Relaxed structures from a DFT study of an O vacancy in a stack of amorphous Ta2O5 between TiN(001) electrodes

They can include metastable forms and reference structures, such as a clean host or a free molecule. Learned potentials proposed many of the starting structures, and made any amorphous part.

A periodic cell (N65O99Ta40Ti65), relaxed in r2SCAN:
269
Lattice="10.79 0 0 0 10.79 0 -0.1678 -0.109 26.7477" pbc="T T T"
Ti 10.1 0.865 0.05
N 1.407 1.353 0.027
N 5.566 2.147 -0.001
N 3.063 3.821 0.032
Ti 5.125 4.26 0.042
N 0.578 5.486 0.049
Ti 2.711 5.844 0.024
N 10.502 9.646 0.009
Ti 5.967 0.064 0.092
N 8.04 0.497 0.081
Ti 7.64 2.583 0.081
N 7.203 4.668 0.071
N 4.716 6.306 0.085
Ti 6.701 6.66 0.088
Ti 0.146 7.564 0.072
Ti 4.26 8.419 0.103
Ti 8.466 9.282 0.053
Ti 1.787 10.129 0.09
N 3.874 10.477 0.135
Ti 9.69 3.03 2.038
Ti 8.877 7.123 2.036
N 10.11 0.933 2.126
N 3.47 1.763 2.122
Ti 5.557 2.155 2.109
N 0.985 3.424 2.093
N 5.135 4.24 2.128
N 9.285 5.079 2.118
Ti 0.569 5.492 2.117
N 2.639 5.9 2.118
N 6.786 6.739 2.101
N 0.155 7.569 2.13
Ti 2.226 7.978 2.11
Ti 6.351 8.831 2.067
N 8.449 9.22 2.095
Ti 10.517 9.647 2.126
N 1.801 10.065 2.143
N 5.962 0.099 2.171
Ti 8.04 0.517 2.178
Ti 1.401 1.352 2.162
N 7.618 2.583 2.151
Ti 3.051 3.827 2.163
Ti 7.213 4.65 2.155
Ti 4.705 6.307 2.16
N 4.291 8.399 2.163
Ti 3.873 10.494 2.181
N 1.394 1.35 4.244
Ti 7.627 2.593 4.242
N 9.696 3.012 4.215
Ti 0.965 3.418 4.239
N 3.052 3.836 4.237
N 7.21 4.671 4.233
N 4.715 6.332 4.247
Ti 6.787 6.755 4.213
N 8.866 7.156 4.21
Ti 0.131 7.582 4.202
N 2.221 7.988 4.239
N 6.38 8.817 4.245
Ti 8.449 9.223 4.22
Ti 1.796 10.061 4.234
Ti 5.97 0.099 4.285
N 8.037 0.514 4.267
Ti 10.108 0.93 4.259
Ti 3.48 1.767 4.278
N 5.548 2.173 4.262
Ti 5.13 4.249 4.252
Ti 9.287 5.085 4.282
N 0.562 5.503 4.261
Ti 2.639 5.913 4.252
Ti 4.318 8.406 4.261
N 10.518 9.645 4.277
N 3.886 10.479 4.291
Ti 1.391 1.348 6.327
Ti 3.031 3.841 6.312
N 5.123 4.265 6.337
Ti 7.215 4.69 6.309
Ti 4.716 6.361 6.343
N 1.809 10.063 6.341
N 5.974 0.099 6.412
Ti 8.038 0.508 6.359
N 10.11 0.935 6.393
N 3.467 1.771 6.373
Ti 5.568 2.174 6.426
N 7.629 2.6 6.376
Ti 9.684 3.021 6.369
N 0.964 3.429 6.371
N 9.274 5.094 6.357
Ti 0.549 5.523 6.411
N 2.64 5.92 6.364
N 6.787 6.757 6.378
Ti 8.845 7.163 6.366
N 0.145 7.575 6.351
Ti 2.224 7.99 6.353
N 4.306 8.407 6.401
Ti 6.393 8.831 6.391
N 8.449 9.23 6.396
Ti 3.898 10.473 6.405
Ti 10.527 9.619 6.458
N 1.398 1.364 8.424
Ti 3.365 1.883 8.422
Ti 7.693 2.663 8.44
N 3.023 3.855 8.387
Ti 5.114 4.353 8.371
N 7.199 4.68 8.357
Ti 9.21 5.092 8.412
Ti 2.676 5.911 8.425
N 2.233 7.979 8.412
Ti 1.792 10.048 8.42
Ti 6.12 0.082 8.503
N 8.057 0.546 8.503
Ti 10.093 0.999 8.488
N 5.561 2.226 8.524
N 9.696 3.021 8.482
Ti 0.955 3.366 8.467
N 4.696 6.339 8.473
N 8.846 7.153 8.457
Ti 0.168 7.557 8.48
Ti 4.323 8.318 8.524
N 6.392 8.812 8.51
N 10.504 9.655 8.5
N 3.905 10.502 8.527
N 0.567 5.476 8.58
Ti 6.76 6.736 8.553
Ti 8.413 9.175 8.563
O 4.801 4.166 10.409
O 3.57 1.709 10.457
O 9.347 5.143 10.524
O 6.549 6.206 10.534
O 1.833 10.007 10.505
Ta 3.69 10.535 10.542
O 5.841 0.366 10.567
Ta 5.612 2.366 10.585
O 0.903 3.472 10.637
O 0.257 7.529 10.586
O 4.29 8.632 10.591
Ta 10.672 9.508 10.554
O 10.445 0.818 10.665
Ta 0.558 5.598 10.674
O 2.564 5.807 10.706
O 8.677 9.245 10.682
O 7.314 3.273 10.762
Ta 7.726 5.206 11.562
Ta 4.176 5.423 11.743
Ta 0.527 2.043 11.89
O 8.269 6.983 12.295
O 5.367 2.05 12.496
O 4.264 10.467 12.473
O 0.198 5.315 12.585
Ta 8.318 8.794 12.635
O 10.347 9.322 12.56
O 1.522 0.64 12.651
O 5.966 4.839 12.694
Ta 4.3 8.376 12.666
O 6.333 9.089 12.678
O 9.817 2.516 12.913
O 2.467 8.714 12.954
O 7.976 0.129 13.098
Ta 6.008 0.39 13.121
O 3.349 4.654 13.157
O 8.371 4.561 13.444
O 1.344 3.18 13.514
Ta 1.109 9.882 13.844
Ta 10.438 4.229 14.025
O 7.165 2.271 14.234
Ta 6.618 4.177 14.445
O 4.525 7.823 14.424
O 10.383 0.233 14.513
O 8.685 8.515 14.507
Ta 8.799 1.207 14.645
O 5.554 -0.011 14.865
Ta 2.757 3.889 14.896
O 0.531 8.376 14.913
O 9.938 5.906 15.006
O 6.268 5.996 15.065
O 4.926 3.596 15.192
O 2.122 10.505 15.312
O 9.541 2.905 15.458
O 0.965 4.272 15.606
O 3.415 5.553 15.591
Ta 9.847 7.574 15.719
O 2.883 2.218 15.825
O 7.897 0.261 15.946
Ta 4.786 6.814 16.028
O 7.201 4.077 16.448
Ta 6.08 10.563 16.753
Ta 2.194 0.789 16.896
O 0.515 1.568 16.921
O 8.15 7.375 16.855
O 5.433 8.665 16.854
O 5.791 1.654 17.121
Ta 10.381 3.312 17.293
O 3.349 7.343 17.32
Ta 5.558 3.465 17.36
O 4.104 10.66 17.409
O 9.328 4.947 17.489
O 5.692 5.763 17.532
O -0.031 7.749 17.497
Ta 7.664 5.831 17.671
O 3.729 3.78 17.803
O 1.866 9.757 17.886
O 1.039 4.006 18.224
Ta 3.643 8.89 18.235
O 7.19 10.378 18.305
O 10.042 10.202 18.408
O 2.345 1.54 18.836
O 9.518 2.637 18.779
Ta 0.435 8.765 19.005
O 6.124 3.555 19.122
Ta 2.572 3.711 19.294
O 7.825 6.337 19.488
O 4.971 8.883 19.609
Ta 8.561 10.291 19.622
O 2.411 8.181 19.729
O 2.729 5.395 19.976
O 9.417 8.532 19.972
O 0.361 7.048 20.25
O 1.001 10.36 20.343
O 6.043 1.003 20.406
O 3.845 2.79 20.515
O 9.739 4.786 20.537
Ta 2.115 0.935 20.696
O 9.177 0.931 20.673
Ta 9.303 6.596 20.699
O 1.215 2.93 20.783
Ta 9.408 2.87 20.777
O 7.346 9.497 20.886
Ta 5.715 2.84 21.002
Ta 5.53 10.04 20.991
O 3.647 -0.019 21.066
O 7.672 3.132 21.157
Ta 2.168 6.829 21.233
O 5.594 4.503 22.075
O 3.815 6.491 22.102
O 1.111 5.405 22.214
O 8.898 6.81 22.481
O 1.525 1.316 22.604
O 9.995 2.947 22.631
O 5.497 1.937 22.706
O 1.84 8.041 22.678
O 5.453 9.236 22.678
O 10.351 9.831 22.744
Ta 1.353 3.627 22.781
O 3.112 3.904 23.038
Ta 4.631 5.347 23.437
Ta 0.473 0.127 23.722
O 5.837 6.693 24.186
Ta 9.033 6.948 24.484
O 7.87 8.529 24.457
Ta 5.901 8.768 24.493
Ta 5.386 1.913 24.578
Ta 9.336 3.019 24.632
O 0.677 3.415 24.598
O 9.025 4.997 24.58
O 2.845 6.045 24.645
Ta 2.12 7.812 24.573
O 9.93 1.052 24.715
O 7.495 2.479 24.692
O 0.059 7.397 24.674
O 5.857 -0.035 24.779
O 3.572 1.598 24.798
O 5.102 3.952 24.755
O 3.962 8.468 24.766
O 1.612 9.816 24.766
N 8.685 7.049 26.607
N 6.169 8.666 26.643
Ti 3.254 1.623 26.701
N 9.541 2.903 26.673
Ti 0.899 3.352 26.719
Ti 9.097 4.978 26.729
N 2.047 7.865 26.71

A periodic cell (N65O99Ta40Ti65), relaxed in HSE06:
269
Lattice="10.79 0 0 0 10.79 0 -0.1678 -0.109 26.7477" pbc="T T T"
N 5.563 2.147 0.035
Ti 1.084 3.466 0.032
N 3.065 3.812 0.046
Ti 2.728 5.834 0.015
N 10.509 9.648 0.015
Ti 5.969 0.026 0.089
N 8.039 0.501 0.1
Ti 10.1 0.846 0.074
N 1.424 1.353 0.053
Ti 7.666 2.551 0.106
Ti 5.095 4.298 0.073
N 7.217 4.679 0.097
N 0.579 5.48 0.077
N 4.72 6.321 0.094
Ti 6.713 6.679 0.118
Ti 0.127 7.556 0.121
Ti 4.269 8.372 0.128
Ti 8.495 9.319 0.108
Ti 1.758 10.144 0.129
N 3.884 10.485 0.168
Ti 9.665 3.068 2.026
Ti 8.881 7.076 2.029
Ti 6.321 8.857 2.031
N 10.114 0.933 2.127
N 3.475 1.771 2.129
Ti 5.558 2.135 2.109
N 0.99 3.424 2.097
N 5.144 4.238 2.13
N 9.284 5.076 2.125
Ti 0.554 5.525 2.135
N 2.649 5.901 2.12
N 6.78 6.739 2.116
N 0.169 7.573 2.134
Ti 2.259 7.984 2.104
N 8.445 9.22 2.103
Ti 10.536 9.612 2.145
N 1.812 10.061 2.144
N 5.97 0.105 2.178
Ti 8.029 0.556 2.211
Ti 1.424 1.331 2.193
N 7.611 2.582 2.161
Ti 3.072 3.839 2.184
Ti 7.221 4.617 2.169
Ti 4.712 6.309 2.169
N 4.3 8.4 2.183
Ti 3.877 10.5 2.188
Ti 0.116 7.59 4.14
N 1.402 1.351 4.241
Ti 7.63 2.567 4.216
N 9.698 3.014 4.206
Ti 0.986 3.4 4.203
N 3.053 3.834 4.234
Ti 5.112 4.287 4.229
N 7.217 4.675 4.224
N 4.717 6.326 4.239
Ti 6.781 6.788 4.233
N 8.879 7.157 4.207
N 2.222 7.986 4.239
N 6.386 8.817 4.235
Ti 8.465 9.242 4.185
Ti 1.781 10.081 4.2
Ti 5.979 0.062 4.322
N 8.043 0.509 4.264
Ti 10.124 0.937 4.28
Ti 3.465 1.803 4.306
N 5.551 2.171 4.251
Ti 9.3 5.068 4.328
N 0.563 5.504 4.255
Ti 2.653 5.882 4.293
Ti 4.344 8.355 4.253
N 10.524 9.646 4.287
N 3.886 10.478 4.285
Ti 8.027 0.521 6.322
Ti 1.402 1.324 6.285
N 7.636 2.596 6.347
Ti 3.038 3.84 6.286
N 5.127 4.264 6.33
Ti 7.231 4.664 6.279
N 9.269 5.098 6.349
N 2.643 5.922 6.349
Ti 4.728 6.384 6.339
N 0.147 7.571 6.337
Ti 2.21 7.996 6.338
N 1.808 10.066 6.325
N 5.977 0.1 6.395
N 10.115 0.931 6.383
N 3.474 1.769 6.369
Ti 5.6 2.153 6.421
Ti 9.659 3.053 6.359
N 0.967 3.428 6.366
Ti 0.531 5.558 6.372
N 6.798 6.758 6.358
Ti 8.851 7.132 6.351
N 4.312 8.406 6.382
Ti 6.413 8.873 6.38
N 8.455 9.227 6.383
Ti 3.902 10.454 6.379
Ti 10.545 9.571 6.456
Ti 5.137 4.386 8.347
N 7.2 4.669 8.312
Ti 6.132 0.06 8.437
Ti 10.111 1.024 8.433
N 1.402 1.366 8.391
Ti 3.348 1.916 8.383
Ti 7.691 2.654 8.425
Ti 0.937 3.349 8.45
N 3.027 3.857 8.366
Ti 9.218 5.073 8.36
Ti 2.696 5.885 8.356
N 8.867 7.162 8.423
N 2.23 7.988 8.369
Ti 1.782 10.039 8.412
N 8.055 0.55 8.462
N 5.557 2.232 8.49
N 9.699 3.02 8.47
N 4.696 6.331 8.48
Ti 6.755 6.761 8.492
Ti 0.15 7.569 8.499
Ti 4.342 8.29 8.494
N 6.398 8.805 8.494
N 10.496 9.666 8.463
N 3.909 10.494 8.482
N 0.576 5.471 8.57
Ti 8.424 9.164 8.553
O 3.593 1.696 10.413
O 4.818 4.142 10.382
O 5.824 0.339 10.494
Ta 5.639 2.34 10.533
O 9.354 5.147 10.48
O 6.614 6.195 10.475
Ta 10.693 9.499 10.513
O 1.845 10.024 10.484
Ta 3.71 10.525 10.474
O 10.456 0.822 10.631
O 0.893 3.463 10.602
O 0.275 7.523 10.586
O 4.27 8.62 10.559
O 8.696 9.248 10.648
O 7.328 3.276 10.722
Ta 0.548 5.602 10.658
O 2.546 5.765 10.696
Ta 7.734 5.197 11.527
Ta 4.156 5.376 11.721
Ta 0.507 2.041 11.861
O 8.279 6.991 12.255
O 4.256 10.424 12.429
O 5.453 1.988 12.452
O 10.345 9.333 12.531
O 1.498 0.656 12.639
O 0.179 5.293 12.552
Ta 4.241 8.349 12.639
Ta 8.329 8.784 12.607
O 6.338 9.07 12.639
O 5.972 4.842 12.66
O 9.818 2.521 12.897
O 2.442 8.709 12.947
O 7.952 0.128 13.105
Ta 5.986 0.308 13.086
O 3.356 4.621 13.143
O 8.372 4.588 13.429
O 1.333 3.195 13.505
Ta 1.069 9.912 13.838
Ta 10.438 4.225 14.018
O 7.213 2.345 14.27
Ta 6.608 4.205 14.431
O 4.523 7.819 14.392
O 10.363 0.243 14.493
O 8.697 8.495 14.471
Ta 8.772 1.222 14.639
O 5.558 -0.007 14.846
Ta 2.753 3.891 14.892
O 0.525 8.405 14.91
O 9.975 5.918 14.987
O 6.258 6.01 15.056
O 4.929 3.608 15.175
O 2.089 10.537 15.305
O 9.572 2.909 15.452
O 0.972 4.283 15.588
O 3.417 5.557 15.572
Ta 9.853 7.576 15.701
O 2.874 2.238 15.838
O 7.879 0.28 15.934
Ta 4.776 6.824 16.011
O 7.186 4.099 16.456
Ta 6.06 10.582 16.744
O 8.16 7.361 16.822
O 5.412 8.684 16.839
Ta 2.183 0.796 16.895
O 0.515 1.575 16.938
O 5.767 1.664 17.104
Ta 10.386 3.322 17.302
O 3.352 7.35 17.306
Ta 5.557 3.474 17.37
O 4.086 10.662 17.398
O 9.324 4.946 17.472
O 5.696 5.787 17.517
O -0.043 7.771 17.492
Ta 7.668 5.837 17.658
O 3.738 3.8 17.822
O 1.859 9.766 17.891
O 1.052 4.007 18.213
Ta 3.625 8.893 18.228
O 7.175 10.4 18.285
O 10.026 10.196 18.413
O 2.35 1.551 18.846
O 9.541 2.67 18.799
Ta 0.421 8.764 19.008
O 6.113 3.533 19.124
Ta 2.573 3.711 19.299
O 7.845 6.348 19.468
O 4.924 8.9 19.614
Ta 8.541 10.288 19.607
O 2.379 8.168 19.718
O 2.7 5.391 19.987
O 9.416 8.542 19.985
O 0.34 7.046 20.261
O 0.995 10.374 20.337
O 6.024 0.999 20.479
O 3.847 2.806 20.523
O 9.127 0.942 20.643
O 9.704 4.793 20.573
Ta 2.108 0.938 20.7
Ta 9.292 6.604 20.715
O 1.227 2.928 20.795
Ta 9.382 2.874 20.797
O 7.311 9.479 20.836
Ta 5.701 2.834 21.037
Ta 5.509 10.026 21.016
O 3.631 -0.012 21.081
O 7.653 3.14 21.165
Ta 2.146 6.816 21.245
O 5.583 4.513 22.093
O 3.777 6.47 22.12
O 1.105 5.389 22.213
O 8.909 6.822 22.499
O 1.526 1.323 22.616
O 9.988 2.93 22.637
O 1.814 8.013 22.706
O 5.466 9.242 22.697
O 5.492 1.985 22.755
Ta 1.343 3.619 22.793
O 10.355 9.877 22.772
O 3.088 3.907 23.075
Ta 4.623 5.34 23.45
Ta 0.481 0.15 23.751
O 5.793 6.698 24.175
Ta 9.038 6.944 24.508
O 7.857 8.5 24.468
Ta 5.9 8.772 24.536
Ta 5.437 1.929 24.631
O 0.66 3.409 24.609
O 9.032 5.003 24.583
Ta 2.133 7.832 24.595
O 7.499 2.472 24.72
Ta 9.349 3.03 24.683
O 2.823 6.054 24.686
O 0.047 7.409 24.722
O 5.86 -0.031 24.789
O 9.944 1.058 24.767
O 3.601 1.608 24.844
O 5.102 3.962 24.79
O 3.954 8.476 24.782
O 1.607 9.824 24.79
N 8.69 7.051 26.622
Ti 3.259 1.638 26.683
N 9.559 2.9 26.711
Ti 9.082 4.962 26.708
N 2.034 7.864 26.719
N 6.187 8.652 26.657
